Relaxed surfaces of KMnP3O9 (P-6c2)

Miller indices refer to the conventional cell with roughly a = 6.8 Å, c = 10.2 Å. A slab's termination, or an adsorbate's site, needn't be the most stable one. Unless it was free, the lattice is the bulk crystal's, which may come from another functional.

A (20-23) slab (8 K, 8 Mn, 72 O and 24 P atoms), relaxed in r2SCAN+U with the first 82 atoms held:
112
Lattice="6.7057 0 0 3.3528 26.5794 0 0 0 28.1168" pbc="T T F"
O 4.278 25.206 9.826
K 3.353 15.176 9.898
P 5.011 18.532 9.86
O 9.166 23.454 9.895
O 1.559 3.447 9.978
O 5.804 10.031 10.049
P 2.252 11.61 10.18
O 3.856 11.634 10.152
P 9.465 24.879 10.204
O 8.133 18.18 10.265
Mn 3.353 21.504 10.264
O 1.794 12.974 10.558
O 4.255 19.558 10.628
O 5.781 17.61 10.923
K 6.706 7.58 10.995
P 5.048 10.936 10.956
O 7.598 15.858 10.992
O 4.255 2.434 11.145
O 5.147 22.43 11.075
O 6.203 4.038 11.248
P 1.101 4.013 11.276
P 7.299 17.282 11.3
O 1.925 10.584 11.362
Mn 6.706 13.908 11.36
O 9.166 25.385 11.571
O 1.559 5.378 11.654
O 5.804 11.961 11.725
O 4.278 10.013 12.019
P 5.011 3.339 12.053
O 2.461 8.261 12.088
K 6.706 26.563 12.091
O 4.912 14.834 12.171
O 9.157 21.417 12.242
O 7.208 23.021 12.345
P 2.759 9.686 12.397
P 5.604 22.996 12.373
O 1.428 2.988 12.458
Mn 3.353 6.311 12.457
O 7.598 17.788 12.667
O 4.255 4.365 12.821
O 5.147 24.361 12.751
O 5.781 2.417 13.116
P 8.4 22.322 13.149
O 0.892 0.665 13.184
K 3.353 18.967 13.188
O 5.147 7.237 13.268
O 7.608 13.821 13.338
O 2.85 15.424 13.441
P 0.594 2.089 13.493
P 4.454 15.4 13.469
O 5.278 21.971 13.555
Mn 3.353 25.294 13.553
O 2.461 10.192 13.764
O 4.912 16.764 13.847
O 9.157 23.348 13.918
P 8.364 14.726 14.246
O 7.631 21.4 14.212
K 6.706 11.37 14.284
O 5.814 19.648 14.281
O 2.451 6.224 14.435
O 8.264 26.22 14.364
O 7.208 7.828 14.537
P 5.604 7.803 14.566
Mn 6.706 17.698 14.65
P 6.112 21.072 14.589
O 4.781 14.374 14.651
O 0.892 2.595 14.86
O 5.147 9.168 14.943
O 7.608 15.752 15.014
P 1.695 7.13 15.342
O 2.428 13.803 15.309
K 3.353 3.774 15.381
O 4.245 12.051 15.377
O 4.255 25.207 15.531
O 2.85 0.231 15.634
P 4.454 0.207 15.662
O 5.278 6.778 15.747
Mn 3.353 10.101 15.746
P 3.946 13.476 15.686
O 4.912 1.571 16.04
O 5.814 21.578 15.957
O 2.451 8.155 16.11
O 8.672 26.047 6.734
K 7.521 23.683 7.48
O 8.112 18.498 7.727
O 5.581 25.415 7.685
P 5.531 0.219 7.972
O 4.813 1.518 8.241
O 0.384 0.542 8.255
P 4.942 26.189 8.753
O 1.784 11.033 8.925
O 4.308 17.584 8.983
P 7.815 19.178 8.98
O 6.211 19.354 9.187
O 8.583 25.795 9.224
Mn 3.269 2.273 9.307
O 8.436 20.511 9.32
O 2.424 0.519 9.623
O 0.947 6.179 16.358
O 5.898 4.421 16.52
P 5.003 26.125 16.455
Mn 6.611 2.402 16.707
O 8.113 25.733 16.781
P 6.127 5.882 16.854
K 9.55 23.3 16.884
O 4.213 13.927 17.047
O 0.886 0.685 17.08
O 5.745 25.249 17.525
O 5.874 6.407 18.183
P 7.247 25.547 18.22
O 7.747 24.258 18.719
O 3.847 0.272 18.882

A (20-23) slab (8 K, 8 Mn, 72 O and 24 P atoms), relaxed in r2SCAN+U with the first 27 atoms held:
112
Lattice="6.7057 0 0 3.3528 26.5794 0 0 0 28.1168" pbc="T T F"
O 8.672 26.047 6.734
K 7.521 23.683 7.48
O 8.112 18.498 7.727
O 5.581 25.415 7.685
P 5.531 0.219 7.973
O 4.813 1.518 8.241
O 0.384 0.542 8.255
P 4.942 26.189 8.753
O 1.784 11.033 8.926
O 4.308 17.584 8.983
P 7.815 19.178 8.981
O 6.211 19.354 9.188
O 8.583 25.795 9.224
Mn 3.269 2.273 9.307
O 8.436 20.511 9.32
O 2.424 0.519 9.623
O 4.278 25.206 9.827
K 3.353 15.176 9.899
P 5.011 18.532 9.86
O 9.166 23.454 9.896
O 1.559 3.447 9.979
O 5.804 10.031 10.05
P 2.252 11.61 10.18
O 3.856 11.634 10.152
P 9.465 24.879 10.204
O 8.133 18.18 10.266
Mn 3.353 21.504 10.264
K 7.742 8.507 9.526
O 1.825 12.989 10.603
O 4.211 19.561 10.613
O 7.496 15.814 10.818
O 4.409 2.836 10.933
P 5.103 10.994 10.909
O 5.125 22.402 10.921
O 5.791 17.693 11.048
P 1.24 4.188 11.221
P 7.304 17.256 11.212
O 6.356 4.41 11.307
O 1.87 5.524 11.429
O 1.969 10.629 11.45
Mn 6.886 13.928 11.538
O 5.888 12.08 11.578
O 9.2 25.335 11.598
O 2.791 8.29 11.707
P 5.151 3.593 11.973
O 4.969 14.787 12.085
K 6.596 26.149 12.091
O 4.356 10.26 12.168
P 2.892 9.654 12.312
O 9.211 21.461 12.301
P 5.541 22.721 12.313
O 7.139 22.878 12.346
O 1.54 3.261 12.488
Mn 3.353 6.403 12.607
O 7.712 17.575 12.63
O 4.367 4.536 12.823
O 5.883 2.552 12.924
O 4.989 23.955 12.944
O 1.005 0.819 13.004
K 3.402 19.02 13.035
O 5.331 21.391 13.193
P 8.339 22.266 13.209
O 5.107 7.354 13.254
P 0.685 2.216 13.369
O 2.867 15.153 13.358
P 4.462 15.062 13.46
O 7.443 13.901 13.568
Mn 3.322 25.22 13.566
O 2.471 9.831 13.736
O 8.959 23.337 14.037
O 4.932 16.318 14.127
O 8.334 26.432 14.086
K 6.535 11.318 14.174
O 7.61 21.214 14.199
O 4.658 13.761 14.35
P 8.401 14.727 14.374
Mn 6.633 17.441 14.384
O 7.239 7.642 14.493
O 5.951 19.363 14.482
P 6.065 20.874 14.544
O 2.676 6.405 14.58
P 5.648 7.596 14.615
O 0.894 2.691 14.772
O 7.879 15.941 15.062
O 5.235 8.886 15.276
O 2.877 0.272 15.352
P 4.474 0.258 15.431
K 3.453 3.886 15.426
O 2.391 13.753 15.41
O 5.415 6.322 15.531
P 1.711 7.141 15.452
O 4.162 25.46 15.493
Mn 3.432 9.803 15.599
O 3.923 11.769 15.593
P 3.915 13.273 15.733
O 5.553 21.581 15.719
O 4.875 1.64 15.886
O 2.225 8.302 16.24
P 5.09 26.272 16.339
O 1.047 6.055 16.389
O 8.165 25.72 16.464
Mn 6.63 2.375 16.613
O 6.02 4.319 16.849
K 3.276 23.236 16.826
P 6.207 5.811 16.887
O 4.465 13.928 16.905
O 1.141 0.852 17.081
O 5.849 25.284 17.296
P 7.395 25.463 17.939
O 5.862 6.625 18.036
O 7.864 24.124 18.32
O 4.092 0.131 18.698

A (20-23) slab with H added as an adsorbate (1 H, 8 K, 8 Mn, 72 O and 24 P atoms, net moment 1 μB), relaxed in r2SCAN+U with the first 27 atoms held:
113
Lattice="6.7057 0 0 3.3528 26.5794 0 0 0 28.1168" pbc="T T F"
O 8.672 26.047 6.734
K 7.521 23.683 7.48
O 8.112 18.498 7.727
O 5.581 25.415 7.685
P 5.531 0.219 7.973
O 4.813 1.518 8.241
O 0.384 0.542 8.255
P 4.942 26.189 8.753
O 1.784 11.033 8.926
O 4.308 17.584 8.983
P 7.815 19.178 8.981
O 6.211 19.354 9.188
O 8.583 25.795 9.224
Mn 3.269 2.273 9.307
O 8.436 20.511 9.32
O 2.424 0.519 9.623
O 4.278 25.206 9.827
K 3.353 15.176 9.899
P 5.011 18.532 9.86
O 9.166 23.454 9.896
O 1.559 3.447 9.979
O 5.804 10.031 10.05
P 2.252 11.61 10.18
O 3.856 11.634 10.152
P 9.465 24.879 10.204
O 8.133 18.18 10.266
Mn 3.353 21.504 10.264
K 7.742 8.502 9.568
O 1.826 12.99 10.606
O 4.212 19.565 10.61
O 7.484 15.812 10.802
P 5.097 10.984 10.913
O 5.13 22.411 10.92
O 4.371 2.691 11.022
O 5.789 17.7 11.052
P 7.302 17.249 11.205
P 1.211 4.101 11.265
O 6.322 4.278 11.335
O 1.964 10.618 11.434
Mn 6.873 13.912 11.524
O 1.816 5.431 11.561
O 5.878 12.073 11.588
O 9.192 25.33 11.6
O 2.753 8.277 11.779
P 5.118 3.49 12.037
O 4.96 14.791 12.075
K 6.679 26.333 12.117
O 4.349 10.242 12.157
P 2.877 9.659 12.332
O 9.224 21.43 12.304
P 5.565 22.739 12.302
O 7.166 22.864 12.324
O 1.515 3.082 12.458
O 7.714 17.562 12.624
Mn 3.342 6.349 12.663
O 4.343 4.461 12.86
O 5.037 23.978 12.94
O 5.857 2.461 13.005
K 3.42 18.954 13.004
O 0.953 0.695 13.069
O 5.107 7.336 13.234
O 5.345 21.412 13.195
P 8.359 22.26 13.193
O 2.86 15.157 13.348
P 0.666 2.115 13.423
P 4.454 15.072 13.449
Mn 3.367 25.262 13.541
O 7.413 13.939 13.552
O 2.466 9.912 13.748
O 8.99 23.333 14.011
O 4.917 16.344 14.098
K 6.558 11.291 14.18
O 7.623 21.236 14.213
O 8.373 26.391 14.266
O 4.661 13.79 14.359
P 8.392 14.73 14.361
Mn 6.637 17.422 14.375
O 7.236 7.685 14.474
O 5.97 19.364 14.457
P 6.08 20.871 14.526
O 2.68 6.462 14.627
P 5.644 7.636 14.587
O 0.939 2.586 14.806
O 7.893 15.946 15.071
O 5.231 8.96 15.188
O 2.37 13.72 15.367
O 2.895 0.2 15.473
P 1.693 7.205 15.467
O 4.24 25.283 15.517
P 4.5 0.313 15.568
O 5.393 6.42 15.558
Mn 3.439 9.847 15.606
K 3.455 3.95 15.714
O 3.974 11.815 15.663
P 3.909 13.318 15.746
O 5.563 21.558 15.717
O 4.891 1.648 16.074
O 2.191 8.39 16.237
O 1.021 6.147 16.418
P 5.058 26.194 16.365
K 3.361 22.956 16.549
O 8.187 25.753 16.666
Mn 6.95 2.596 16.842
O 5.972 4.395 16.818
P 6.185 5.879 16.908
O 4.399 14.052 16.898
O 1.035 0.683 17.143
O 5.858 25.203 17.394
P 7.363 25.151 17.877
O 5.832 6.677 18.068
O 7.89 23.831 18.206
O 7.344 26.227 19.019
H 8.159 26.295 19.534

A (20-23) slab with H added as an adsorbate (1 H, 8 K, 8 Mn, 72 O and 24 P atoms, net moment 1 μB), relaxed in r2SCAN+U with the first 27 atoms held:
113
Lattice="6.7057 0 0 3.3528 26.5794 0 0 0 28.1168" pbc="T T F"
O 8.672 26.047 6.734
K 7.521 23.683 7.48
O 8.112 18.498 7.727
O 5.581 25.415 7.685
P 5.531 0.219 7.973
O 4.813 1.518 8.241
O 0.384 0.542 8.255
P 4.942 26.189 8.753
O 1.784 11.033 8.926
O 4.308 17.584 8.983
P 7.815 19.178 8.981
O 6.211 19.354 9.188
O 8.583 25.795 9.224
Mn 3.269 2.273 9.307
O 8.436 20.511 9.32
O 2.424 0.519 9.623
O 4.278 25.206 9.827
K 3.353 15.176 9.899
P 5.011 18.532 9.86
O 9.166 23.454 9.896
O 1.559 3.447 9.979
O 5.804 10.031 10.05
P 2.252 11.61 10.18
O 3.856 11.634 10.152
P 9.465 24.879 10.204
O 8.133 18.18 10.266
Mn 3.353 21.504 10.264
K 7.729 8.503 9.557
O 1.826 12.994 10.599
O 4.211 19.562 10.611
O 7.474 15.804 10.786
P 5.092 10.978 10.915
O 5.163 22.359 10.898
O 4.351 2.651 11.042
O 5.791 17.698 11.052
P 7.302 17.241 11.197
P 1.19 4.102 11.26
O 6.296 4.247 11.305
O 1.952 10.631 11.434
O 1.769 5.446 11.545
Mn 6.867 13.899 11.515
O 5.87 12.065 11.597
O 9.197 25.335 11.602
O 2.716 8.282 11.757
P 5.099 3.479 12.036
O 4.333 10.23 12.147
O 4.954 14.778 12.087
K 6.74 26.432 12.193
P 2.857 9.658 12.322
O 9.261 21.4 12.289
P 5.603 22.741 12.263
O 7.205 22.833 12.285
O 1.489 3.107 12.474
Mn 3.315 6.356 12.631
O 7.725 17.542 12.615
O 4.319 4.467 12.831
O 5.091 24.012 12.845
O 5.835 2.468 13.024
K 3.436 18.908 12.987
O 0.969 0.735 13.128
O 5.092 7.388 13.093
O 5.353 21.469 13.232
P 8.394 22.243 13.162
O 2.857 15.167 13.364
P 0.649 2.153 13.466
O 7.413 13.936 13.543
P 4.451 15.072 13.458
Mn 3.432 25.276 13.517
O 2.443 9.912 13.735
O 9.029 23.32 13.973
O 4.912 16.357 14.087
K 6.562 11.302 14.178
O 7.657 21.226 14.189
O 7.208 7.725 14.378
O 4.663 13.81 14.39
P 8.384 14.725 14.362
Mn 6.638 17.412 14.357
O 5.99 19.363 14.402
O 8.504 26.36 14.391
P 5.615 7.703 14.45
P 6.118 20.865 14.513
O 2.611 6.436 14.573
O 0.886 2.647 14.847
O 5.209 9.039 15.03
O 7.876 15.937 15.074
O 5.302 6.513 15.42
P 1.627 7.201 15.4
O 2.359 13.72 15.372
O 4.441 25.152 15.399
O 3.01 0.188 15.557
Mn 3.416 9.829 15.589
O 3.952 11.804 15.64
P 4.606 0.276 15.685
K 3.38 3.933 15.711
O 5.647 21.509 15.748
P 3.893 13.304 15.757
O 4.987 1.621 16.185
O 2.15 8.37 16.18
O 0.899 6.161 16.323
P 5.142 26.071 16.346
K 3.504 22.934 16.398
O 5.733 4.56 16.838
P 6.031 6.021 16.824
O 8.267 25.719 16.802
O 4.372 14.013 16.929
Mn 6.849 2.594 16.96
O 1.02 0.483 17.111
O 5.951 25.055 17.348
O 5.742 6.956 17.901
P 7.363 25.302 18.043
O 7.91 23.82 18.266
H 7.978 23.656 19.215
O 7.375 26.138 19.225

A (20-23) slab with H added as an adsorbate (1 H, 8 K, 8 Mn, 72 O and 24 P atoms, net moment 1 μB), relaxed in r2SCAN+U with the first 27 atoms held:
113
Lattice="6.7057 0 0 3.3528 26.5794 0 0 0 28.1168" pbc="T T F"
O 8.672 26.047 6.734
K 7.521 23.683 7.48
O 8.112 18.498 7.727
O 5.581 25.415 7.685
P 5.531 0.219 7.973
O 4.813 1.518 8.241
O 0.384 0.542 8.255
P 4.942 26.189 8.753
O 1.784 11.033 8.926
O 4.308 17.584 8.983
P 7.815 19.178 8.981
O 6.211 19.354 9.188
O 8.583 25.795 9.224
Mn 3.269 2.273 9.307
O 8.436 20.511 9.32
O 2.424 0.519 9.623
O 4.278 25.206 9.827
K 3.353 15.176 9.899
P 5.011 18.532 9.86
O 9.166 23.454 9.896
O 1.559 3.447 9.979
O 5.804 10.031 10.05
P 2.252 11.61 10.18
O 3.856 11.634 10.152
P 9.465 24.879 10.204
O 8.133 18.18 10.266
Mn 3.353 21.504 10.264
K 7.777 8.559 9.532
O 1.819 12.99 10.592
O 4.212 19.574 10.602
O 4.37 2.954 10.897
P 5.104 10.994 10.916
O 7.506 15.831 10.851
O 5.112 22.432 10.942
O 5.789 17.707 11.048
P 1.244 4.227 11.195
P 7.303 17.271 11.226
O 6.36 4.468 11.268
O 1.894 5.553 11.364
O 1.979 10.625 11.452
Mn 6.876 13.927 11.545
O 5.881 12.091 11.575
O 9.201 25.341 11.597
O 2.798 8.3 11.759
P 5.14 3.685 11.932
O 4.984 14.889 12.043
K 6.56 26.11 12.039
O 4.368 10.255 12.173
O 9.2 21.455 12.315
P 5.539 22.737 12.332
P 2.896 9.678 12.364
O 7.137 22.893 12.36
O 1.51 3.33 12.505
O 7.705 17.636 12.634
Mn 3.245 6.463 12.679
O 4.392 4.631 12.811
O 5.845 2.593 12.86
O 0.986 0.873 12.992
K 3.44 18.94 13.016
O 4.999 23.978 12.969
O 5.326 21.414 13.213
P 8.335 22.265 13.219
P 0.633 2.265 13.337
O 2.874 15.259 13.307
P 4.47 15.243 13.399
O 7.483 13.954 13.54
Mn 3.304 25.179 13.554
O 4.806 7.345 13.765
O 2.485 9.847 13.783
O 4.878 16.584 13.949
O 8.964 23.341 14.041
O 8.294 26.399 14.043
O 7.601 21.251 14.233
P 8.435 14.788 14.339
O 2.058 6.036 14.378
K 6.556 11.412 14.366
O 4.773 14.074 14.397
Mn 6.652 17.492 14.397
O 5.94 19.415 14.558
P 6.052 20.92 14.58
O 0.784 2.726 14.762
O 6.999 7.741 14.91
P 5.405 7.767 15.048
O 7.885 15.991 15.038
K 3.325 3.753 15.178
O 2.817 0.199 15.3
O 2.463 13.832 15.346
P 4.411 0.211 15.378
P 1.564 6.95 15.456
O 4.172 11.984 15.518
O 4.094 25.428 15.523
O 5.023 9.051 15.672
P 4.016 13.461 15.73
O 5.541 21.669 15.731
O 4.777 1.607 15.832
Mn 3.08 10.121 15.913
O 5.19 6.484 16.085
O 2.491 7.83 16.172
P 5.052 26.235 16.334
O 8.123 25.695 16.425
Mn 6.539 2.253 16.549
O 0.877 5.928 16.566
K 3.228 23.143 16.769
O 4.439 14.157 16.932
O 5.805 4.198 16.995
P 6.116 5.651 17.018
O 1.138 0.844 17.066
O 5.827 25.277 17.305
P 7.382 25.479 17.918
O 7.864 24.159 18.343
O 5.925 6.292 18.428
O 4.091 0.175 18.635
H 5.965 5.678 19.17

A (20-23) slab with H added as an adsorbate (1 H, 8 K, 8 Mn, 72 O and 24 P atoms, net moment 1 μB), relaxed in r2SCAN+U with the first 27 atoms held:
113
Lattice="6.7057 0 0 3.3528 26.5794 0 0 0 28.1168" pbc="T T F"
O 8.672 26.047 6.734
K 7.521 23.683 7.48
O 8.112 18.498 7.727
O 5.581 25.415 7.685
P 5.531 0.219 7.973
O 4.813 1.518 8.241
O 0.384 0.542 8.255
P 4.942 26.189 8.753
O 1.784 11.033 8.926
O 4.308 17.584 8.983
P 7.815 19.178 8.981
O 6.211 19.354 9.188
O 8.583 25.795 9.224
Mn 3.269 2.273 9.307
O 8.436 20.511 9.32
O 2.424 0.519 9.623
O 4.278 25.206 9.827
K 3.353 15.176 9.899
P 5.011 18.532 9.86
O 9.166 23.454 9.896
O 1.559 3.447 9.979
O 5.804 10.031 10.05
P 2.252 11.61 10.18
O 3.856 11.634 10.152
P 9.465 24.879 10.204
O 8.133 18.18 10.266
Mn 3.353 21.504 10.264
K 7.751 8.489 9.54
O 1.841 12.992 10.586
O 4.219 19.561 10.62
O 5.118 22.508 10.8
O 4.429 2.867 10.909
P 5.117 11.018 10.887
O 7.552 15.827 10.877
O 5.791 17.66 11.023
P 1.251 4.224 11.202
O 6.368 4.455 11.292
P 7.309 17.278 11.255
O 1.887 5.567 11.372
O 1.985 10.635 11.469
O 5.899 12.117 11.53
Mn 6.944 13.957 11.539
O 9.191 25.357 11.588
O 2.82 8.312 11.768
P 5.173 3.614 11.952
K 6.637 26.199 12.071
O 4.391 10.294 12.174
O 5.086 14.841 12.173
P 5.524 22.857 12.19
P 2.934 9.687 12.336
O 9.142 21.489 12.255
O 7.122 22.983 12.257
O 1.556 3.348 12.5
Mn 3.393 6.388 12.566
O 7.667 17.595 12.681
O 4.38 4.545 12.812
O 4.996 24.126 12.778
O 5.911 2.58 12.898
O 1.067 0.884 12.983
K 3.325 19.085 13.08
O 5.233 21.585 13.094
P 8.278 22.317 13.148
O 5.209 7.306 13.163
P 0.715 2.265 13.359
O 2.966 15.003 13.428
O 7.683 13.534 13.494
P 4.558 15.097 13.537
Mn 3.323 25.216 13.54
O 2.545 9.903 13.771
K 6.688 11.056 13.966
O 8.932 23.373 13.977
O 7.491 21.315 14.123
O 8.38 26.486 14.073
O 4.984 16.268 14.334
O 5.723 19.529 14.338
O 7.326 7.603 14.435
O 4.848 13.697 14.394
P 8.471 14.469 14.359
P 5.921 21.015 14.448
P 5.733 7.52 14.533
O 2.795 6.435 14.576
Mn 6.813 17.674 14.686
O 0.897 2.741 14.768
O 7.819 15.532 15.127
O 5.308 8.8 15.212
O 2.906 0.277 15.329
P 4.501 0.278 15.419
K 3.458 3.846 15.395
O 5.511 6.24 15.435
P 1.781 7.124 15.429
O 2.576 13.479 15.417
O 4.194 25.456 15.467
Mn 3.544 9.701 15.598
P 4.08 13.123 15.633
O 5.446 21.758 15.621
O 4.283 11.656 15.754
O 4.884 1.662 15.894
O 2.244 8.3 16.234
O 1.123 6.023 16.345
P 5.121 26.261 16.315
O 8.201 25.738 16.443
Mn 6.655 2.349 16.608
K 3.248 23.174 16.718
P 6.271 5.799 16.837
H 4.786 14.785 16.828
O 6.084 4.315 16.884
O 4.604 13.833 16.911
O 1.175 0.844 17.06
O 5.889 25.284 17.272
O 5.911 6.697 17.92
P 7.43 25.476 17.919
O 7.909 24.144 18.309
O 4.117 0.149 18.673

A (20-23) slab with H added as an adsorbate (1 H, 8 K, 8 Mn, 72 O and 24 P atoms, net moment 1 μB), relaxed in r2SCAN+U with the first 27 atoms held:
113
Lattice="6.7057 0 0 3.3528 26.5794 0 0 0 28.1168" pbc="T T F"
O 8.672 26.047 6.734
K 7.521 23.683 7.48
O 8.112 18.498 7.727
O 5.581 25.415 7.685
P 5.531 0.219 7.973
O 4.813 1.518 8.241
O 0.384 0.542 8.255
P 4.942 26.189 8.753
O 1.784 11.033 8.926
O 4.308 17.584 8.983
P 7.815 19.178 8.981
O 6.211 19.354 9.188
O 8.583 25.795 9.224
Mn 3.269 2.273 9.307
O 8.436 20.511 9.32
O 2.424 0.519 9.623
O 4.278 25.206 9.827
K 3.353 15.176 9.899
P 5.011 18.532 9.86
O 9.166 23.454 9.896
O 1.559 3.447 9.979
O 5.804 10.031 10.05
P 2.252 11.61 10.18
O 3.856 11.634 10.152
P 9.465 24.879 10.204
O 8.133 18.18 10.266
Mn 3.353 21.504 10.264
K 7.739 8.521 9.551
O 1.826 12.993 10.597
O 4.21 19.56 10.612
O 7.472 15.806 10.772
P 5.094 10.981 10.914
O 5.176 22.368 10.857
O 4.367 2.687 11.023
O 5.79 17.7 11.053
P 7.3 17.239 11.194
P 1.206 4.111 11.261
O 6.317 4.28 11.321
O 1.955 10.634 11.438
O 1.808 5.448 11.53
Mn 6.867 13.911 11.507
O 5.877 12.067 11.592
O 9.196 25.336 11.599
O 2.724 8.287 11.753
P 5.113 3.497 12.029
O 4.947 14.776 12.064
O 4.337 10.238 12.15
P 5.598 22.723 12.237
K 6.695 26.329 12.151
P 2.865 9.661 12.323
O 9.268 21.434 12.291
O 7.199 22.849 12.282
O 1.501 3.13 12.49
Mn 3.325 6.368 12.627
O 7.719 17.531 12.614
O 4.334 4.474 12.841
O 5.059 23.974 12.84
O 5.847 2.476 13.009
K 3.411 18.929 12.996
O 0.975 0.734 13.095
O 5.085 7.4 13.117
O 5.367 21.417 13.158
P 8.384 22.256 13.169
O 2.849 15.152 13.337
P 4.443 15.053 13.439
P 0.655 2.145 13.451
O 7.385 13.967 13.543
Mn 3.415 25.245 13.515
O 2.452 9.904 13.738
O 8.997 23.333 13.996
O 4.914 16.317 14.096
K 6.549 11.338 14.186
O 7.647 21.215 14.167
O 4.632 13.762 14.343
O 8.463 26.41 14.278
O 7.21 7.722 14.389
P 8.378 14.74 14.353
Mn 6.626 17.409 14.358
O 5.979 19.354 14.401
P 5.618 7.709 14.471
P 6.102 20.86 14.481
O 2.612 6.427 14.569
O 0.886 2.615 14.845
O 5.222 9.045 15.057
O 7.896 15.958 15.07
O 5.306 6.517 15.438
P 1.635 7.194 15.403
O 2.342 13.718 15.355
O 4.422 25.158 15.392
O 3.002 0.187 15.54
P 4.6 0.271 15.605
K 3.401 3.925 15.613
Mn 3.416 9.832 15.596
O 3.928 11.806 15.672
P 3.879 13.309 15.738
O 5.599 21.538 15.682
O 4.991 1.602 16.141
O 2.164 8.358 16.184
O 0.91 6.151 16.325
P 5.166 26.032 16.344
K 3.455 22.91 16.528
O 8.323 25.685 16.656
O 5.759 4.518 16.779
P 6.044 5.983 16.821
Mn 6.831 2.546 16.922
O 4.379 14.054 16.878
O 1.081 0.415 17.182
O 6.009 24.972 17.28
P 7.484 25.027 17.834
O 5.75 6.872 17.934
O 8.073 23.739 18.18
O 7.352 26.112 18.959
H 8.174 26.336 19.417

A (20-23) slab with H added as an adsorbate (1 H, 8 K, 8 Mn, 72 O and 24 P atoms, net moment 1 μB), relaxed in r2SCAN+U with the first 27 atoms held:
113
Lattice="6.7057 0 0 3.3528 26.5794 0 0 0 28.1168" pbc="T T F"
O 8.672 26.047 6.734
K 7.521 23.683 7.48
O 8.112 18.498 7.727
O 5.581 25.415 7.685
P 5.531 0.219 7.973
O 4.813 1.518 8.241
O 0.384 0.542 8.255
P 4.942 26.189 8.753
O 1.784 11.033 8.926
O 4.308 17.584 8.983
P 7.815 19.178 8.981
O 6.211 19.354 9.188
O 8.583 25.795 9.224
Mn 3.269 2.273 9.307
O 8.436 20.511 9.32
O 2.424 0.519 9.623
O 4.278 25.206 9.827
K 3.353 15.176 9.899
P 5.011 18.532 9.86
O 9.166 23.454 9.896
O 1.559 3.447 9.979
O 5.804 10.031 10.05
P 2.252 11.61 10.18
O 3.856 11.634 10.152
P 9.465 24.879 10.204
O 8.133 18.18 10.266
Mn 3.353 21.504 10.264
K 7.741 8.56 9.474
O 1.834 12.991 10.576
O 4.221 19.586 10.606
O 7.466 15.809 10.723
P 5.108 11.002 10.903
O 4.404 2.663 10.995
O 5.789 17.708 11.049
O 5.061 22.577 10.979
P 1.189 4.194 11.205
P 7.303 17.231 11.212
O 6.292 4.339 11.257
O 1.771 5.547 11.419
O 1.969 10.624 11.451
Mn 6.909 13.946 11.512
O 5.896 12.079 11.565
O 9.176 25.366 11.584
O 2.796 8.291 11.689
P 5.103 3.547 11.968
K 6.734 26.483 12.029
O 5.054 14.753 12.148
O 4.362 10.251 12.161
P 2.901 9.657 12.304
O 9.138 21.486 12.286
P 5.56 23.074 12.281
O 7.162 23.06 12.284
O 1.489 3.298 12.505
Mn 3.325 6.431 12.547
O 7.717 17.46 12.636
O 4.267 4.51 12.735
O 5.142 24.435 12.75
O 0.959 0.854 12.967
O 5.845 2.611 13.028
O 5.18 7.218 13.15
P 8.332 22.385 13.148
K 3.511 18.829 13.162
P 0.661 2.244 13.381
O 7.69 13.631 13.41
O 5.196 22.009 13.411
O 3.014 15.083 13.497
Mn 3.357 25.377 13.477
P 4.614 15.037 13.55
O 2.488 9.8 13.734
O 9.031 23.443 13.945
K 6.649 11.263 14.103
O 5.112 16.291 14.182
O 7.511 21.456 14.197
O 8.328 26.516 14.167
O 7.281 7.567 14.428
O 4.875 13.726 14.434
P 1.829 14.429 14.358
P 5.688 7.482 14.519
O 2.739 6.384 14.556
P 5.977 21.358 14.639
Mn 6.953 17.317 14.71
O 0.916 2.651 14.801
O 5.474 19.999 14.821
O 5.232 8.732 15.203
O 7.878 15.476 15.166
O 2.551 13.349 15.281
O 2.842 0.238 15.398
K 3.516 3.923 15.382
O 5.487 6.18 15.423
P 1.75 7.116 15.41
P 4.438 0.195 15.527
O 4.007 25.618 15.507
Mn 3.506 9.77 15.574
O 4.295 11.61 15.56
P 4.09 13.109 15.731
O 5.781 22.346 15.801
O 4.85 1.484 16.19
O 2.237 8.283 16.2
O 1.095 6.01 16.347
O 8.032 25.518 16.443
P 5.013 26.312 16.357
H 6.538 22.761 16.474
K 3.242 23.113 16.522
Mn 6.65 2.369 16.633
P 6.249 5.779 16.822
O 6.069 4.28 16.869
O 4.443 13.763 16.975
O 1.204 0.888 17.194
O 5.679 25.202 17.268
O 7.342 23.348 17.367
P 7.21 24.817 17.684
O 5.863 6.633 17.929
O 7.618 25.378 18.957
